Relaxed structures: Pm-3m Ni3Ge(111) on P63/mmc MoSe2(0001)

3 cells of Ni3Ge(111) on 7 of MoSe2(0001), with [11-2] along [5-4-10]; the film is strained by +1.5% and +1.5% in the plane and −0.9% along its normal. The learned potential PET-MAD placed the film on the substrate, for up to three pairs of terminations. DFT then relaxed up to 6 Å on each side of the interface, with the rest of the substrate held and the rest of the film rigid, and the same atoms of each slab alone.

The interface (18 Ge, 28 Mo, 54 Ni and 56 Se atoms), relaxed in r2SCAN+rVV10:
156
Lattice="-1.655 8.5995 0 -6.6199 -5.733 0 0 0 50.4" pbc="T T F"
Se -6.615 -1.911 7.454
Se -3.305 -1.911 7.454
Se -4.96 0.955 7.454
Se -1.65 0.955 7.454
Se -6.615 3.822 7.454
Se -3.305 3.822 7.454
Se -1.65 6.688 7.454
Mo -6.617 -3.823 9.108
Mo -4.962 -0.956 9.108
Mo -1.652 -0.956 9.108
Mo -6.617 1.91 9.108
Mo -3.307 1.91 9.108
Mo -4.962 4.777 9.108
Mo -1.652 4.777 9.108
Se -6.617 -1.912 10.757
Se -3.307 -1.912 10.757
Se -4.962 0.954 10.757
Se -1.653 0.954 10.757
Se -6.617 3.821 10.757
Se -3.308 3.821 10.757
Se -1.653 6.687 10.757
Se -6.62 -3.822 14.042
Se -4.965 -0.955 14.042
Se -1.655 -0.956 14.042
Se -6.62 1.911 14.042
Se -3.31 1.911 14.042
Se -4.965 4.777 14.042
Se -1.655 4.777 14.042
Mo -6.62 -1.911 15.701
Mo -3.31 -1.911 15.701
Mo -4.965 0.956 15.701
Mo -1.655 0.955 15.701
Mo -6.62 3.822 15.701
Mo -3.31 3.822 15.701
Mo -1.655 6.689 15.701
Se -6.62 -3.822 17.361
Se -4.965 -0.955 17.361
Se -1.655 -0.956 17.361
Se -6.62 1.911 17.361
Se -3.31 1.911 17.361
Se -4.965 4.777 17.361
Se -1.655 4.777 17.361
Se -6.62 -1.911 20.605
Se -3.31 -1.911 20.605
Se -4.965 0.956 20.605
Se -1.655 0.955 20.605
Se -6.62 3.822 20.605
Se -3.31 3.822 20.605
Se -1.655 6.689 20.605
Mo -6.62 -3.822 22.264
Mo -4.965 -0.955 22.264
Mo -1.655 -0.956 22.264
Mo -6.62 1.911 22.264
Mo -3.31 1.911 22.264
Mo -4.965 4.777 22.264
Mo -1.655 4.777 22.264
Se -6.62 -1.911 23.924
Se -3.31 -1.911 23.924
Se -4.965 0.956 23.924
Se -1.655 0.955 23.924
Se -6.62 3.822 23.924
Se -3.31 3.822 23.924
Se -1.655 6.689 23.924
Se -6.649 -3.826 27.13
Se -4.958 -1.013 27.147
Se -1.691 -0.948 27.15
Se -6.618 1.9 27.056
Se -3.281 1.922 27.132
Se -1.642 4.73 27.132
Se -4.926 4.79 27.148
Mo -4.946 0.938 28.723
Mo -6.624 3.825 28.726
Mo -1.663 6.66 28.724
Mo -6.62 -1.941 28.818
Mo -3.308 -1.925 28.848
Mo -1.66 0.954 28.821
Mo -3.294 3.811 28.818
Se -6.618 1.897 30.257
Se -6.571 -3.9 30.495
Se -1.585 -0.987 30.484
Se -4.978 -0.9 30.48
Se -3.388 1.893 30.489
Se -5.008 4.713 30.484
Se -1.618 4.832 30.489
Ni -6.628 -4.779 32.79
Ni -7.483 -0.545 32.779
Ni -4.977 -0.148 32.796
Ni -4.101 2.333 32.782
Ni -5.704 4.304 32.8
Ni -2.572 7.186 32.805
Ge -6.62 1.868 32.924
Ni -5.794 -2.462 32.952
Ni -2.511 0.444 32.951
Ni -3.296 4.759 32.954
Ge -3.314 -1.954 33.096
Ge -1.657 2.826 33.072
Ni -6.355 0.423 34.839
Ni -8.008 2.356 34.841
Ni -5.507 2.824 34.839
Ge -5.496 -3.888 34.867
Ni -7.178 -1.907 34.915
Ni -4.715 -1.453 34.948
Ge -3.896 0.904 34.865
Ni -1.343 1.371 34.913
Ni -3.074 3.278 34.914
Ge -2.203 5.722 34.866
Ni -2.182 -0.989 34.951
Ni -4.703 5.181 34.953
Ni -6.896 -3.378 36.892
Ni -4.43 -2.91 36.913
Ge -6.077 -0.985 36.941
Ni -3.586 -0.511 36.912
Ge -1.091 -0.044 36.941
Ni -7.726 0.915 36.873
Ni -5.247 1.39 36.871
Ni -2.757 1.858 36.892
Ni -6.899 3.299 36.873
Ge -4.425 3.766 36.941
Ni -1.946 4.258 36.893
Ni -3.585 6.16 36.913
Ni -6.623 -4.823 38.918
Ni -5.798 -2.431 38.918
Ge -3.312 -1.953 38.909
Ni -7.449 -0.52 38.916
Ni -4.968 -0.046 38.918
Ni -2.484 0.435 38.916
Ge -6.622 1.869 38.909
Ni -4.143 2.346 38.918
Ge -1.657 2.824 38.909
Ni -5.794 4.257 38.916
Ni -3.313 4.732 38.918
Ni -2.488 7.123 38.918
Ge -5.517 -3.865 40.92
Ni -7.175 -1.946 40.914
Ni -4.704 -1.474 40.917
Ni -2.21 -0.99 40.914
Ni -6.346 0.431 40.912
Ge -3.862 0.913 40.92
Ni -1.381 1.386 40.912
Ni -8.014 2.348 40.917
Ni -5.52 2.832 40.914
Ni -3.049 3.303 40.917
Ni -4.691 5.208 40.912
Ge -2.207 5.69 40.92
Ni -6.891 -3.391 42.877
Ni -4.421 -2.912 42.881
Ni -3.589 -0.513 42.883
Ni -7.731 0.91 42.881
Ni -5.236 1.387 42.877
Ni -2.766 1.866 42.881
Ni -6.899 3.308 42.883
Ni -1.934 4.264 42.883
Ni -3.581 6.164 42.877
Ge -6.075 -0.997 42.979
Ge -1.11 -0.042 42.979
Ge -4.42 3.78 42.979

The strained slab of Pm-3m Ni3Ge(111) alone (18 Ge and 54 Ni atoms), relaxed in r2SCAN+rVV10:
72
Lattice="-1.655 8.5995 0 -6.6199 -5.733 0 0 0 24" pbc="T T F"
Ge -3.302 -1.961 6.904
Ge -6.612 1.861 6.904
Ge -1.647 2.816 6.904
Ni -6.618 -4.827 7.017
Ni -5.79 -2.436 7.017
Ni -7.45 -0.524 7.014
Ni -4.963 -0.049 7.017
Ni -2.486 0.431 7.014
Ni -4.135 2.341 7.017
Ni -5.796 4.253 7.014
Ni -3.308 4.729 7.017
Ni -2.48 7.119 7.017
Ge -5.516 -3.87 8.975
Ni -7.171 -1.96 8.985
Ni -4.681 -1.484 8.984
Ni -2.206 -1.004 8.985
Ni -6.344 0.43 8.985
Ge -3.861 0.908 8.975
Ni -1.379 1.386 8.985
Ni -7.991 2.338 8.984
Ni -5.516 2.818 8.985
Ni -3.026 3.294 8.984
Ni -4.689 5.208 8.985
Ge -2.206 5.685 8.975
Ni -6.894 -3.393 10.991
Ni -4.414 -2.916 10.991
Ge -6.066 -1.004 10.993
Ni -3.584 -0.523 10.99
Ge -1.101 -0.049 10.993
Ni -7.724 0.906 10.991
Ni -5.239 1.384 10.991
Ni -2.759 1.861 10.991
Ni -6.894 3.299 10.99
Ge -4.411 3.773 10.993
Ni -1.929 4.255 10.99
Ni -3.585 6.162 10.991
Ni -6.62 -4.828 13.005
Ni -5.795 -2.436 13.005
Ge -3.308 -1.958 12.996
Ni -7.446 -0.525 13.003
Ni -4.965 -0.05 13.005
Ni -2.481 0.431 13.003
Ge -6.618 1.864 12.996
Ni -4.14 2.342 13.005
Ge -1.654 2.82 12.996
Ni -5.791 4.253 13.003
Ni -3.31 4.727 13.005
Ni -2.485 7.119 13.005
Ge -5.514 -3.869 15.007
Ni -7.172 -1.95 15.001
Ni -4.701 -1.479 15.004
Ni -2.207 -0.995 15.001
Ni -6.343 0.426 14.999
Ge -3.859 0.908 15.007
Ni -1.378 1.382 14.999
Ni -8.011 2.343 15.004
Ni -5.517 2.827 15.001
Ni -3.046 3.299 15.004
Ni -4.688 5.204 14.999
Ge -2.204 5.686 15.007
Ni -6.888 -3.395 16.964
Ni -4.418 -2.916 16.968
Ni -3.586 -0.518 16.97
Ni -7.728 0.906 16.968
Ni -5.233 1.382 16.964
Ni -2.763 1.861 16.968
Ni -6.896 3.304 16.97
Ni -1.931 4.26 16.97
Ni -3.578 6.16 16.964
Ge -6.072 -1.002 17.066
Ge -1.107 -0.046 17.066
Ge -4.417 3.776 17.066
